Relaxed point defects in Pb5ZrTi4O15 (Cmm2)

Each is one defect in a periodic cell, named by the atoms that it adds and removes. Nearby atoms may have rearranged, and its site needn't be the most stable one. Unless it was free, the lattice is the bulk crystal's, which may come from another functional.

O in place of one Ti atom (O61Pb20Ti15Zr4, charge +2), loosely relaxed in r2SCAN:
100
Lattice="-5.5264 0 -8.7613 5.5264 0 -8.7613 -2.7632 -13.8224 0" pbc="T T T"
O -1.001 -6.928 -16.365
O -1.365 -9.529 -16.09
O -1.323 -3.958 -15.902
O -1.259 -1.33 -15.864
Ti -2.757 -10.866 -15.645
Ti -0.009 -2.69 -15.393
O -3.178 -6.366 -14.13
O -2.681 -10.69 -13.853
O -0.133 -8.289 -13.816
O 0.036 -2.739 -13.618
Pb -2.751 -2.785 -13.204
Pb 0.045 -11.014 -13.129
Pb 0.033 -5.562 -13.112
Pb 0.023 -0.003 -13.105
Pb -2.601 -8.432 -13.04
O -4.125 -4.296 -11.863
O -4.078 -9.644 -11.694
O -4.082 -6.96 -11.738
O -4.094 -12.352 -11.586
O -1.409 -12.348 -11.565
O -1.407 -6.917 -11.568
O 1.392 -6.89 -11.564
O -1.445 -4.221 -11.617
O 1.398 -4.192 -11.573
O -1.344 -1.439 -11.634
O -1.355 -9.617 -11.544
O 1.388 -9.618 -11.545
O 1.319 -1.421 -11.535
Ti -5.476 -8.278 -11.304
Ti -2.846 -5.556 -11.154
Ti -0.025 -2.823 -11.232
Zr -2.783 -0.005 -11.19
Ti -2.75 -11.037 -11.13
Ti 0.053 -8.227 -11.086
Zr 2.795 -0.029 -11.139
O -5.386 -8.355 -9.556
O -5.48 -3.387 -9.586
O 3.186 -5.42 -9.548
O -0.115 -2.8 -9.47
O -2.786 -10.984 -9.377
O 2.789 -11 -9.376
O -3.12 -5.527 -9.406
O 0.033 -8.213 -9.339
O -5.525 -13.766 -9.213
O 0.034 -13.736 -9.166
Pb 2.984 -8.184 -8.967
Pb -2.815 -8.235 -8.853
Pb -5.486 -11.023 -8.843
Pb 0.013 -11.004 -8.818
Pb -2.789 -2.806 -8.783
Pb -0.007 -0.073 -8.773
Pb 2.746 -13.688 -8.733
Pb -0.052 -5.352 -8.745
Pb 2.678 -2.974 -8.625
Pb -5.732 -5.234 -8.477
O 1.468 -6.863 -7.389
O 1.395 -9.556 -7.301
O 1.152 -4.04 -7.26
O -4.086 -12.361 -7.192
O -6.959 -12.298 -7.189
O -1.407 -12.304 -7.196
O 1.437 -12.264 -7.173
O -4.134 -9.663 -7.246
O -1.401 -9.608 -7.222
O -1.28 -6.812 -7.191
O -4.235 -4.234 -7.159
O -1.516 -4.11 -7.201
O -4.157 -1.477 -7.215
O -1.357 -1.404 -7.234
O -4 -6.995 -7.141
O 1.29 -1.381 -7.129
Ti -0.068 -8.348 -6.87
Zr -5.538 -13.784 -6.802
Zr -0.002 -13.78 -6.799
Ti -2.766 -11.025 -6.795
Ti -5.424 -8.322 -6.837
Ti -2.774 -5.576 -6.762
O 2.429 -6.135 -6.654
Ti -0.054 -2.757 -6.704
O 0.024 -8.331 -5.103
O -2.767 -10.991 -5.018
O -2.794 -5.56 -4.99
O -0.038 -2.743 -4.905
O -0.05 -13.815 -4.81
O -2.73 -0.007 -4.812
Pb -0.063 -5.624 -4.576
Pb -2.776 -13.798 -4.398
Pb -0.002 -10.999 -4.439
Pb -2.77 -8.334 -4.414
Pb -2.794 -2.765 -4.423
O -1.378 -4.214 -3.071
O -1.346 -9.662 -2.862
O -1.351 -6.939 -2.94
O -4.092 -12.351 -2.784
O -1.45 -12.377 -2.808
O 1.372 -1.558 -2.77
O -1.308 -1.506 -2.715
Ti 0.012 -2.926 -2.62
Ti -2.68 -5.521 -2.536
Ti -2.752 -10.997 -2.389

O in place of one Ti atom (O61Pb20Ti15Zr4, charge +4), loosely relaxed in r2SCAN:
100
Lattice="-5.5264 0 -8.7613 5.5264 0 -8.7613 -2.7632 -13.8224 0" pbc="T T T"
O -0.996 -6.934 -16.381
O -1.368 -9.549 -16.168
O -1.465 -12.314 -15.893
O -1.46 -3.837 -15.875
O -1.189 -1.228 -15.834
Ti -2.747 -10.848 -15.672
Ti -0.026 -2.654 -15.419
O -3.217 -6.527 -14.036
O -2.67 -10.573 -13.876
O -0.238 -8.339 -13.881
O 0.049 -2.706 -13.639
Pb 0.04 -5.621 -13.352
Pb -2.801 -2.771 -13.25
Pb 0.044 -10.976 -13.099
Pb 0.004 -0.044 -13.09
Pb -2.58 -8.466 -12.996
O -1.417 -4.294 -11.92
O -1.354 -6.93 -11.773
O -4.058 -9.659 -11.687
O -4.003 -6.981 -11.65
O 1.404 -6.893 -11.71
O -4.085 -4.289 -11.743
O 1.414 -4.221 -11.745
O -4.076 -12.371 -11.562
O -1.404 -12.342 -11.561
O -1.347 -9.583 -11.48
O 1.379 -9.58 -11.459
O -1.356 -1.536 -11.544
Ti -0.019 -2.943 -11.376
O 1.3 -1.488 -11.442
Ti -5.457 -8.279 -11.251
Ti -2.7 -5.55 -11.236
Zr -2.77 -0.029 -11.162
Ti -2.738 -11.055 -11.108
Ti 0.097 -8.124 -11.136
Zr 2.768 -0.036 -11.137
O 3.051 -5.389 -9.587
O -0.165 -3.428 -9.62
O -5.33 -8.369 -9.515
O -2.378 -5.52 -9.462
O -5.543 -3.32 -9.545
O -2.791 -11.042 -9.351
O 0.04 -7.659 -9.396
O 2.771 -11.04 -9.348
O -5.507 -13.767 -9.184
O 0.062 -13.691 -9.156
Pb 2.899 -8.141 -8.96
Pb -5.504 -11.007 -8.869
Pb -2.797 -8.265 -8.851
Pb 2.731 -13.666 -8.757
Pb 0.011 -11.063 -8.806
Pb -2.806 -2.82 -8.803
Pb -2.815 -13.723 -8.744
Pb 2.539 -2.926 -8.695
Pb -0.226 -5.388 -8.523
Pb -6.019 -5.14 -8.49
O 1.398 -9.498 -7.366
O 1.434 -6.816 -7.396
O -4.15 -9.707 -7.252
O 1.042 -4.088 -7.329
O -4.071 -12.386 -7.152
O -1.423 -12.31 -7.19
O -1.396 -9.569 -7.216
O -4.327 -4.324 -7.232
O -4.105 -1.541 -7.211
O -1.328 -1.405 -7.247
O 1.391 -12.201 -7.145
O -3.93 -7.068 -7.097
O -1.239 -6.754 -7.147
O -1.577 -4.079 -7.132
O 1.337 -1.45 -7.116
Ti -5.436 -8.341 -6.89
Zr -5.558 -13.782 -6.789
Zr 0.001 -13.772 -6.769
Ti -2.771 -11.001 -6.765
Ti -0.024 -8.351 -6.817
Ti -2.85 -5.563 -6.73
Ti -0.086 -2.704 -6.662
O 2.426 -6.173 -6.573
O 0.04 -8.354 -5.061
O -2.77 -10.967 -4.991
O -2.793 -5.564 -4.974
O -0.009 -2.747 -4.878
O -2.772 -0.04 -4.795
O 2.744 -0.014 -4.779
Pb 0.001 -5.624 -4.524
Pb -2.766 -2.741 -4.46
Pb 0.004 -11.02 -4.394
Pb -2.694 -8.348 -4.417
Pb -2.781 -13.754 -4.343
O -1.37 -4.196 -3.05
O -1.318 -6.929 -2.905
O -4.095 -12.35 -2.774
O -1.44 -12.381 -2.775
O -1.329 -9.665 -2.814
O -1.319 -1.492 -2.717
O 1.344 -1.531 -2.734
Ti -2.688 -5.498 -2.626
Ti 0.005 -2.897 -2.589
Ti -2.754 -10.997 -2.36

O in place of one Ti atom (O61Pb20Ti15Zr4, charge -2), loosely relaxed in r2SCAN:
100
Lattice="-5.5264 0 -8.7613 5.5264 0 -8.7613 -2.7632 -13.8224 0" pbc="T T T"
O -1.304 -9.713 -15.951
O -1.239 -7.044 -15.956
O -1.277 -4.011 -15.966
O -1.192 -1.309 -15.895
Ti -2.768 -10.951 -15.573
Ti 0.024 -2.79 -15.497
O -2.777 -10.946 -13.807
O -0.001 -8.306 -13.712
O 0.002 -2.822 -13.704
Pb -0.29 -5.543 -13.28
Pb -0.016 -10.981 -13.165
Pb -2.75 -8.182 -13.208
O -2.642 -5.478 -13.211
Pb -2.76 -3.038 -13.246
Pb -0.009 -0.031 -13.156
O -4.154 -9.628 -11.651
O -1.435 -12.36 -11.592
O -4.104 -12.345 -11.627
O 1.379 -9.668 -11.61
O -1.371 -9.637 -11.607
O 1.41 -6.945 -11.58
O 1.423 -4.15 -11.582
O -1.284 -1.418 -11.558
O 1.354 -1.439 -11.595
O -4.158 -6.953 -11.506
O -1.34 -6.94 -11.464
O -4.155 -4.129 -11.494
O -1.332 -4.135 -11.439
Ti -2.863 -5.561 -11.273
Ti 2.755 -5.552 -11.289
Zr 0.007 -13.817 -11.207
Ti -2.765 -10.973 -11.205
Ti -5.547 -8.29 -11.206
Ti 0.021 -8.269 -11.168
Zr -2.762 -0.025 -11.235
Ti 0.021 -2.822 -11.135
O 2.911 -5.526 -9.544
O -2.784 -10.986 -9.441
O 2.764 -10.986 -9.415
O -5.524 -8.356 -9.441
O 0.024 -8.295 -9.388
O -2.736 -5.52 -9.388
O -5.537 -2.751 -9.427
O -5.505 -13.809 -9.254
O 0.044 -2.823 -9.347
O 0.047 -13.793 -9.23
Pb -0.288 -5.555 -9.111
Pb -2.779 -13.819 -8.817
Pb -5.539 -10.977 -8.809
Pb 0.06 -10.976 -8.811
Pb -2.847 -8.23 -8.834
Pb 2.866 -3.066 -8.776
Pb -2.868 -2.933 -8.846
Pb 2.876 -8.058 -8.738
Pb -5.681 -5.543 -8.612
O 1.277 -4.364 -7.482
O 1.289 -6.773 -7.428
O -4.121 -12.352 -7.26
O -4.108 -9.655 -7.26
O -1.392 -6.906 -7.264
O -1.413 -4.181 -7.275
O -7.02 -12.403 -7.205
O -1.481 -12.424 -7.25
O 1.358 -12.258 -7.213
O -1.345 -9.672 -7.22
O 1.431 -9.509 -7.236
O -4.086 -6.953 -7.153
O -4.107 -4.176 -7.165
O 1.439 -1.596 -7.205
O -4.109 -1.484 -7.244
O -1.258 -1.396 -7.183
Ti -0.07 -8.284 -6.87
Ti -0.049 -2.815 -6.894
Zr 2.762 -0.027 -6.86
Zr -5.54 -13.81 -6.837
Ti -2.77 -11.018 -6.834
Ti -2.763 -5.556 -6.798
Ti -5.504 -8.298 -6.746
O 1.586 -5.542 -6.677
O -2.779 -11.022 -5.069
O 0.02 -8.209 -5.111
O 0.075 -2.977 -5.136
O -2.675 -5.541 -5.022
O -5.533 -13.794 -4.862
O 0.004 -13.766 -4.873
Pb -2.748 -13.781 -4.415
Pb 0.03 -11.029 -4.437
Pb -2.795 -8.275 -4.417
Pb -0.015 -5.529 -4.444
Pb -2.806 -2.84 -4.407
O -1.432 -12.363 -2.858
O -1.375 -9.653 -2.88
O -1.373 -6.944 -2.878
O -1.374 -4.152 -2.893
O -1.329 -1.437 -2.899
O 1.317 -1.441 -2.873
O -4.078 -12.366 -2.846
Ti -2.753 -10.987 -2.417
Ti -0.015 -2.796 -2.431
Pb 0.006 -0.003 -0.017

O in place of one Ti atom (O61Pb20Ti15Zr4, charge -4), loosely relaxed in r2SCAN:
100
Lattice="-5.5264 0 -8.7613 5.5264 0 -8.7613 -2.7632 -13.8224 0" pbc="T T T"
O -1.188 -4.142 -16.152
O -1.227 -7.059 -16.005
O -1.362 -9.708 -15.935
Ti -2.768 -11.021 -15.56
Ti -0.013 -2.853 -15.582
O -2.759 -11.067 -13.796
O -0.108 -2.913 -13.788
O -0.01 -8.304 -13.731
Pb -2.725 -8.108 -13.252
O -2.75 -5.481 -13.294
Pb 0.004 -11.022 -13.187
Pb -0.167 -5.535 -13.243
Pb -2.642 -3.047 -13.246
Pb -0.004 -0.045 -13.146
O -4.149 -9.664 -11.675
O -1.355 -9.671 -11.675
O 1.398 -9.667 -11.652
O 1.38 -6.932 -11.65
O -4.097 -12.379 -11.628
O -1.441 -12.395 -11.637
O -1.365 -6.957 -11.555
O 1.382 -4.184 -11.634
O 1.345 -1.479 -11.609
O -4.134 -6.964 -11.535
O -4.162 -4.178 -11.495
O -1.267 -1.459 -11.484
O -1.328 -4.182 -11.425
Ti -2.765 -10.975 -11.252
Ti 0.027 -8.296 -11.256
Ti 2.786 -5.575 -11.315
Ti -5.528 -8.284 -11.243
Ti -2.754 -5.563 -11.212
Zr -2.753 -0.047 -11.227
Zr 2.767 -0.017 -11.207
Ti 0.055 -2.86 -11.071
O -2.758 -10.968 -9.487
O -5.502 -8.397 -9.478
O -0.017 -8.342 -9.491
O 2.75 -5.552 -9.538
O -5.534 -2.75 -9.465
O 2.801 -11.01 -9.434
O -2.742 -5.586 -9.389
O -5.585 -13.809 -9.254
O 0.144 -2.856 -9.293
O 2.702 -0.033 -9.231
Pb 3.014 -3.058 -8.929
Pb -2.757 -13.805 -8.803
Pb 0.019 -10.953 -8.808
Pb -5.575 -10.95 -8.828
Pb -2.776 -8.247 -8.82
Pb 0.02 -5.67 -8.778
Pb -2.764 -2.951 -8.802
Pb 2.776 -8.046 -8.664
Pb -5.586 -5.631 -8.702
O -6.947 -12.379 -7.25
O 1.473 -12.422 -7.258
O -1.341 -12.241 -7.28
O -4.156 -9.699 -7.264
O -1.426 -9.612 -7.276
O 1.243 -7.096 -7.26
O -1.45 -4.2 -7.255
O -1.474 -1.552 -7.276
O -4.036 -12.431 -7.233
O 1.314 -9.749 -7.156
O -4.103 -6.962 -7.175
O -1.395 -6.932 -7.196
O -4.092 -4.175 -7.201
O 4.105 -1.505 -7.211
O -4.274 -1.41 -7.241
O 1.008 -1.067 -7.028
O 1.006 -4.512 -6.879
O 1.87 -3.352 -6.868
Zr -2.772 -0.024 -6.863
Zr 2.75 -0.014 -6.855
Ti -2.751 -11.005 -6.832
Ti -5.505 -8.318 -6.763
Ti -0.017 -8.32 -6.757
Ti -2.74 -5.557 -6.788
Ti -0.007 -2.784 -6.798
O -2.753 -11 -5.066
O 0.003 -8.272 -4.961
O -2.754 -5.534 -5.011
O -0.108 -2.789 -5.01
O 0.03 -13.8 -4.861
O -2.77 -0.004 -4.88
Pb 0.334 -5.545 -4.578
Pb 0.035 -0.077 -4.46
Pb 0.019 -11.028 -4.427
Pb -2.737 -8.287 -4.425
Pb -2.744 -2.879 -4.428
O -1.421 -12.376 -2.854
O -1.368 -9.679 -2.894
O -1.344 -1.447 -2.869
O 1.303 -1.432 -2.87
O -4.11 -12.364 -2.823
O -1.399 -6.959 -2.834
O -1.421 -4.147 -2.847
Ti 0.014 -2.837 -2.473
Ti -2.747 -11.017 -2.433
Pb 0.023 -0.018 -0.041

O in place of one Ti atom (O61Pb20Ti15Zr4, charge +3, atomic moments summing to 0.9 μB), loosely relaxed in r2SCAN:
100
Lattice="-5.5264 0 -8.7613 5.5264 0 -8.7613 -2.7632 -13.8224 0" pbc="T T T"
O -0.972 -6.911 -16.445
O -1.381 -9.496 -16.205
O -1.277 -3.999 -15.944
O -1.286 -1.363 -15.85
Ti -2.758 -10.8 -15.698
Ti -0.012 -2.713 -15.393
O -3.019 -6.445 -14.107
O -2.652 -10.439 -13.905
O -0.417 -8.279 -13.858
O 0.007 -2.775 -13.613
Pb -2.757 -2.753 -13.216
Pb 0.04 -11.033 -13.122
Pb 0.003 -5.557 -13.121
Pb 0 -0.053 -13.095
Pb -2.546 -8.447 -12.903
O -4.145 -4.322 -11.872
O -4.026 -7.011 -11.848
O -4.038 -9.652 -11.705
O -4.093 -12.352 -11.573
O -1.416 -12.354 -11.564
O -1.432 -6.966 -11.594
O 1.383 -6.901 -11.571
O 1.392 -4.188 -11.576
O -1.35 -1.461 -11.612
O -1.321 -9.652 -11.484
O 1.4 -9.608 -11.543
O -1.457 -4.272 -11.545
O 1.308 -1.429 -11.533
Ti -5.487 -8.288 -11.35
Ti -2.896 -5.536 -11.169
Ti -0.025 -2.835 -11.202
Zr -2.786 -0.011 -11.183
Ti -2.745 -11.069 -11.089
Zr 2.784 -0.032 -11.124
Ti 0.096 -8.24 -11.049
O -5.367 -8.301 -9.611
O 3.183 -5.42 -9.596
O -5.479 -3.341 -9.606
O 2.782 -11.018 -9.376
O -3.346 -5.575 -9.432
O -0.101 -2.797 -9.443
O -2.8 -10.997 -9.338
O 0.062 -8.194 -9.304
O -5.559 -13.764 -9.202
O 0.047 -13.725 -9.153
Pb 3.028 -8.119 -9.071
Pb -5.49 -11.03 -8.835
Pb -0.001 -11.018 -8.81
Pb -2.833 -8.243 -8.807
Pb -2.787 -2.771 -8.762
Pb -0.009 -0.076 -8.758
Pb 2.739 -13.686 -8.706
Pb -0.018 -5.32 -8.734
Pb 2.73 -3.002 -8.626
Pb -5.624 -5.235 -8.55
O 1.358 -9.567 -7.337
O 1.56 -6.877 -7.341
O -4.078 -12.381 -7.178
O -6.95 -12.252 -7.151
O -1.4 -12.287 -7.174
O -4.189 -9.669 -7.207
O -1.437 -9.592 -7.206
O -1.264 -6.802 -7.183
O -1.507 -4.118 -7.203
O 1.171 -4.045 -7.242
O -4.176 -1.464 -7.195
O -1.379 -1.408 -7.229
O 1.458 -12.253 -7.126
O -4.203 -4.227 -7.14
O 1.27 -1.354 -7.114
O -3.992 -7.019 -7.039
Ti -0.083 -8.356 -6.879
Ti -5.482 -8.307 -6.854
Zr -5.553 -13.768 -6.784
Zr 0.003 -13.772 -6.799
Ti -2.78 -11.03 -6.783
Ti -2.771 -5.567 -6.728
Ti -0.046 -2.745 -6.717
O 2.498 -6.168 -6.649
O 0.009 -8.356 -5.108
O -2.768 -10.992 -5.007
O -2.781 -5.544 -4.963
O -0.024 -2.731 -4.923
O -2.738 -0.001 -4.797
O 2.715 -0.02 -4.803
Pb -0.031 -5.612 -4.635
Pb -0.002 -11.027 -4.454
Pb -2.77 -13.806 -4.414
Pb -2.726 -8.341 -4.432
Pb -2.805 -2.765 -4.438
O -1.372 -4.197 -3.093
O -1.327 -6.938 -2.969
O -1.328 -9.675 -2.872
O -1.45 -12.384 -2.807
O -4.105 -12.347 -2.779
O 1.372 -1.559 -2.784
O -1.31 -1.491 -2.718
Ti -2.678 -5.493 -2.578
Ti -0.009 -2.895 -2.63
Ti -2.758 -11.022 -2.389

O in place of one Ti atom (O61Pb20Ti15Zr4, charge +1, atomic moments summing to 0.9 μB), loosely relaxed in r2SCAN:
100
Lattice="-5.5264 0 -8.7613 5.5264 0 -8.7613 -2.7632 -13.8224 0" pbc="T T T"
O -1.074 -6.954 -16.252
O -1.351 -9.582 -16.006
O -1.355 -3.918 -15.895
O -1.259 -1.315 -15.881
Ti -2.763 -10.93 -15.58
Ti -0.002 -2.681 -15.408
O -3.046 -5.872 -14.142
O -2.735 -10.935 -13.813
O 0.057 -8.284 -13.814
O 0.056 -2.755 -13.637
Pb -2.693 -8.39 -13.183
Pb -2.748 -2.819 -13.229
Pb -2.754 -13.764 -13.12
Pb 0.022 -10.993 -13.12
Pb 0.058 -5.584 -13.148
O -4.106 -4.281 -11.845
O -4.113 -9.66 -11.653
O -4.102 -6.936 -11.668
O -1.434 -4.219 -11.701
O -1.351 -1.449 -11.655
O -4.091 -12.372 -11.572
O -1.419 -12.37 -11.567
O -1.348 -9.631 -11.553
O 1.387 -9.631 -11.556
O -1.373 -6.9 -11.579
O 1.41 -6.905 -11.557
O 1.41 -4.208 -11.591
O 1.323 -1.436 -11.551
Ti -5.477 -8.286 -11.256
Ti -0.023 -2.821 -11.273
Ti -2.747 -11.006 -11.154
Ti -2.785 -5.571 -11.161
Zr -2.783 -0.021 -11.2
Zr 2.787 -0.035 -11.152
Ti 0.02 -8.244 -11.117
O -5.502 -3.441 -9.585
O -5.413 -8.359 -9.502
O 3.167 -5.432 -9.522
O -0.15 -2.816 -9.514
O -2.773 -10.975 -9.394
O 2.777 -10.988 -9.373
O 0.03 -8.237 -9.36
O -2.856 -5.498 -9.402
O -5.526 -13.756 -9.221
O 0.01 -13.748 -9.182
Pb -2.81 -8.243 -8.874
Pb 2.919 -8.229 -8.861
Pb -5.496 -11.011 -8.835
Pb 0.011 -10.995 -8.821
Pb -0.045 -5.388 -8.758
Pb -2.775 -2.832 -8.819
Pb -0.005 -0.045 -8.808
Pb 2.738 -13.688 -8.749
Pb 2.66 -2.936 -8.652
Pb -5.816 -5.266 -8.405
O -4.098 -9.65 -7.272
O -4.035 -6.944 -7.252
O 1.128 -4.009 -7.313
O -1.357 -1.402 -7.26
O -6.981 -12.348 -7.21
O -4.104 -12.35 -7.204
O -1.428 -12.31 -7.22
O 1.409 -12.273 -7.211
O -1.38 -9.611 -7.184
O 1.407 -9.549 -7.237
O 1.503 -6.875 -7.206
O -1.265 -6.827 -7.189
O -4.257 -4.237 -7.198
O -1.528 -4.104 -7.207
O -4.149 -1.486 -7.238
O 1.288 -1.38 -7.153
Zr -5.537 -13.797 -6.809
Zr -0.018 -13.778 -6.805
Ti -2.769 -11.027 -6.794
Ti -0.07 -8.353 -6.805
Ti -5.409 -8.33 -6.83
Ti -2.757 -5.575 -6.804
O 2.423 -5.917 -6.678
Ti -0.067 -2.753 -6.717
O -2.782 -11.009 -5.021
O 0.002 -8.325 -5.037
O -2.806 -5.578 -5.036
O -0.038 -2.752 -4.918
O -0.062 -13.788 -4.819
O -2.719 -0.015 -4.819
Pb -0.036 -5.649 -4.544
Pb -2.776 -13.813 -4.373
Pb -0.004 -11.02 -4.404
Pb -2.785 -8.332 -4.416
Pb -2.787 -2.79 -4.418
O -1.377 -4.233 -3.066
O -1.352 -6.941 -2.911
O -4.093 -12.362 -2.781
O -1.452 -12.382 -2.794
O -1.36 -9.665 -2.842
O 1.355 -1.554 -2.764
O -1.317 -1.524 -2.721
Ti 0.018 -2.958 -2.61
Ti -2.678 -5.548 -2.521
Ti -2.753 -10.987 -2.388

O in place of one Ti atom (O61Pb20Ti15Zr4, charge +5, atomic moments summing to 0.9 μB), loosely relaxed in r2SCAN:
100
Lattice="-5.5264 0 -8.7613 5.5264 0 -8.7613 -2.7632 -13.8224 0" pbc="T T T"
O -1.018 -6.921 -16.371
O -1.372 -9.539 -16.224
O -1.474 -12.291 -15.868
O -1.467 -3.834 -15.879
O -1.183 -1.221 -15.816
Ti -2.762 -10.818 -15.713
Ti -0.036 -2.658 -15.412
O -3.028 -6.446 -14.071
O -2.696 -10.428 -13.912
O -0.378 -8.352 -13.895
O 0.044 -2.723 -13.631
Pb 0.034 -5.613 -13.371
Pb -2.808 -2.763 -13.253
Pb 0.036 -10.985 -13.079
Pb -0.011 -0.051 -13.09
Pb -2.571 -8.474 -12.908
O -1.409 -4.31 -11.908
O -1.344 -6.946 -11.79
O -4.053 -9.681 -11.658
O -3.943 -7.038 -11.743
O 1.415 -6.901 -11.734
O -4.096 -4.331 -11.726
O 1.422 -4.221 -11.738
O -1.359 -1.538 -11.551
O -4.074 -12.382 -11.546
O -1.407 -12.341 -11.55
O -1.343 -9.586 -11.429
O 1.381 -9.568 -11.437
Ti -0.016 -2.93 -11.382
O 1.297 -1.488 -11.438
Ti -5.468 -8.292 -11.273
Ti -2.698 -5.536 -11.246
Zr -2.777 -0.036 -11.159
Ti -2.74 -11.073 -11.064
Ti 0.124 -8.108 -11.112
Zr 2.764 -0.041 -11.128
O 3.074 -5.405 -9.615
O -0.179 -3.404 -9.622
O -5.338 -8.31 -9.531
O -2.404 -5.534 -9.464
O -5.549 -3.312 -9.545
O 0.077 -7.567 -9.384
O -2.795 -11.052 -9.309
O 2.767 -11.043 -9.341
O -5.517 -13.774 -9.175
O 0.067 -13.702 -9.145
Pb 2.946 -8.153 -9.028
Pb -5.501 -11.027 -8.861
Pb -0.007 -11.079 -8.81
Pb -2.823 -8.277 -8.83
Pb -2.834 -2.806 -8.803
Pb -2.827 -13.747 -8.728
Pb 2.718 -13.673 -8.743
Pb 2.526 -2.944 -8.709
Pb -0.281 -5.373 -8.577
Pb -6.019 -5.132 -8.499
O 1.387 -9.479 -7.43
O 1.015 -4.146 -7.36
O 1.536 -6.821 -7.332
O -1.439 -12.324 -7.17
O -4.172 -9.703 -7.228
O -1.401 -9.566 -7.187
O -4.336 -4.336 -7.23
O -4.107 -1.547 -7.201
O -1.326 -1.398 -7.219
O -4.088 -12.386 -7.143
O 1.379 -12.18 -7.12
O -3.937 -7.08 -7.072
O -1.193 -6.738 -7.134
O -1.599 -4.072 -7.143
O 1.35 -1.488 -7.114
Ti -5.469 -8.34 -6.887
Zr -5.573 -13.778 -6.774
Zr -0.006 -13.777 -6.769
Ti -2.783 -11.009 -6.756
Ti -0.02 -8.36 -6.821
Ti -2.852 -5.56 -6.73
Ti -0.092 -2.718 -6.674
O 2.463 -6.113 -6.609
O 0.09 -8.375 -5.066
O -2.782 -10.977 -4.979
O -2.785 -5.558 -4.976
O 0.002 -2.77 -4.893
O -2.776 -0.032 -4.781
O 2.737 -0.026 -4.776
Pb 0.023 -5.629 -4.55
Pb -2.764 -2.742 -4.475
Pb -2.783 -13.748 -4.354
Pb 0.014 -11.034 -4.392
Pb -2.68 -8.357 -4.425
O -1.356 -4.207 -3.078
O -1.287 -6.929 -2.939
O -1.446 -12.387 -2.768
O -4.101 -12.348 -2.769
O -1.329 -9.665 -2.807
Ti -2.684 -5.488 -2.652
O 1.354 -1.557 -2.732
O -1.32 -1.498 -2.712
Ti -0.006 -2.893 -2.59
Ti -2.759 -11.013 -2.354

O in place of one Ti atom (O61Pb20Ti15Zr4, charge -1, atomic moments summing to 0.9 μB), loosely relaxed in r2SCAN:
100
Lattice="-5.5264 0 -8.7613 5.5264 0 -8.7613 -2.7632 -13.8224 0" pbc="T T T"
O -1.509 -12.404 -15.964
O -1.31 -9.706 -15.968
O -1.236 -7.043 -15.973
O -1.288 -4 -15.983
O -1.188 -1.304 -15.921
Ti -2.773 -10.954 -15.569
Ti 0.035 -2.788 -15.507
O -2.778 -10.932 -13.805
O -0.005 -8.303 -13.723
O 0.004 -2.817 -13.721
Pb -0.286 -5.537 -13.285
Pb -2.777 -3.037 -13.263
Pb -0.021 -10.975 -13.162
Pb -2.758 -8.197 -13.209
O -2.626 -5.46 -13.231
Pb -0.02 -0.043 -13.154
O -1.436 -12.357 -11.583
O -4.106 -12.342 -11.628
O 1.37 -9.667 -11.612
O -4.159 -9.624 -11.647
O -1.374 -9.634 -11.602
O 1.416 -6.952 -11.574
O 1.43 -4.141 -11.584
O 1.351 -1.441 -11.596
O -4.159 -6.94 -11.515
O -1.331 -6.93 -11.469
O -4.156 -4.135 -11.497
O -1.277 -1.413 -11.542
O -1.32 -4.139 -11.43
Ti -2.853 -5.556 -11.287
Ti 2.732 -5.549 -11.265
Zr 0.004 -13.819 -11.207
Ti -2.765 -10.973 -11.204
Ti -5.541 -8.293 -11.211
Ti 0.019 -8.277 -11.155
Zr -2.762 -0.028 -11.23
Ti 0.02 -2.814 -11.116
O 2.876 -5.519 -9.524
O -2.782 -11.002 -9.438
O 2.759 -10.955 -9.416
O -5.541 -8.351 -9.442
O 0.031 -8.294 -9.373
O -2.712 -5.532 -9.397
O -5.553 -2.745 -9.426
O 0.064 -2.835 -9.324
O -5.501 -13.805 -9.247
O 0.036 -13.805 -9.224
Pb -0.302 -5.552 -9.177
Pb -2.867 -2.937 -8.858
Pb -2.802 -13.771 -8.842
Pb -5.537 -10.985 -8.817
Pb 0.057 -10.997 -8.829
Pb -2.85 -8.231 -8.842
Pb 2.925 -8.154 -8.763
Pb 2.919 -2.975 -8.8
Pb -5.717 -5.539 -8.628
O 1.341 -6.724 -7.382
O 1.325 -4.438 -7.422
O -4.138 -12.348 -7.261
O -4.105 -9.658 -7.265
O -1.346 -6.913 -7.278
O -1.378 -4.177 -7.297
O -4.101 -1.485 -7.257
O -1.504 -12.445 -7.246
O 1.34 -12.243 -7.218
O -1.343 -9.704 -7.198
O 1.443 -9.488 -7.234
O -4.063 -6.959 -7.154
O -4.091 -4.176 -7.17
O 1.477 -1.643 -7.19
O -1.243 -1.366 -7.154
Ti -0.098 -8.342 -6.868
Ti -0.067 -2.775 -6.901
Zr 2.756 -0.026 -6.851
Zr -5.554 -13.806 -6.821
Ti -2.79 -11.03 -6.818
Ti -2.74 -5.554 -6.826
Ti -5.489 -8.298 -6.749
O 1.532 -5.568 -6.641
O -2.792 -11.035 -5.055
O 0.019 -8.22 -5.113
O 0.073 -2.982 -5.143
O -2.652 -5.541 -5.048
O 0.003 -13.777 -4.868
O -5.54 -13.792 -4.849
Pb -2.755 -13.772 -4.408
Pb 0.024 -11.031 -4.431
Pb -2.803 -8.263 -4.42
Pb -0.083 -5.519 -4.381
Pb -2.813 -2.849 -4.414
O -1.432 -12.357 -2.853
O -1.384 -9.637 -2.878
O -1.366 -6.926 -2.885
O -1.366 -4.166 -2.901
O -1.336 -1.449 -2.891
O 1.314 -1.439 -2.865
O -4.077 -12.369 -2.833
Ti -2.758 -10.979 -2.422
Ti -0.01 -2.79 -2.432
Pb -2.757 -13.817 -0.029
